Relaxed structures from a DFT study of gaseous GeH2(SiH3); name: dihydrido(silyl)germanium

They can include metastable forms and fragments. An ion may have rearranged or come apart. Learned potentials proposed many of the starting structures.

The neutral form of GeH2(SiH3) (1 Ge, 5 H and 1 Si atoms, doublet), relaxed in ωB97X-D3(BJ):
7
pbc="F F F"
Ge -1.368 0.254 0.071
H -2.116 -0.928 0.711
H -1.651 1.531 0.88
Si 0.917 -0.15 -0.338
H 1.681 -0.372 0.917
H 1.047 -1.354 -1.194
H 1.491 1.019 -1.046

The cation of GeH2(SiH3) (1 Ge, 5 H and 1 Si atoms, charge +1, singlet), relaxed in ωB97X-D3(BJ):
7
pbc="F F F"
Ge -1.243 0.224 0.106
H -2.307 -0.869 0.175
H -1.852 1.615 0.274
Si 1.105 -0.197 -0.137
H 1.476 -0.329 1.288
H 1.185 -1.449 -0.907
H 1.637 1.005 -0.798

The anion of GeH2(SiH3) (1 Ge, 5 H and 1 Si atoms, charge -1, singlet), relaxed in ωB97X-D3(BJ):
7
pbc="F F F"
Ge -1.53 0.318 -0.576
H -2.007 -0.84 0.421
H -1.573 1.462 0.543
Si 0.793 -0.142 -0.144
H 1.301 -0.31 1.266
H 1.29 -1.398 -0.814
H 1.725 0.909 -0.695
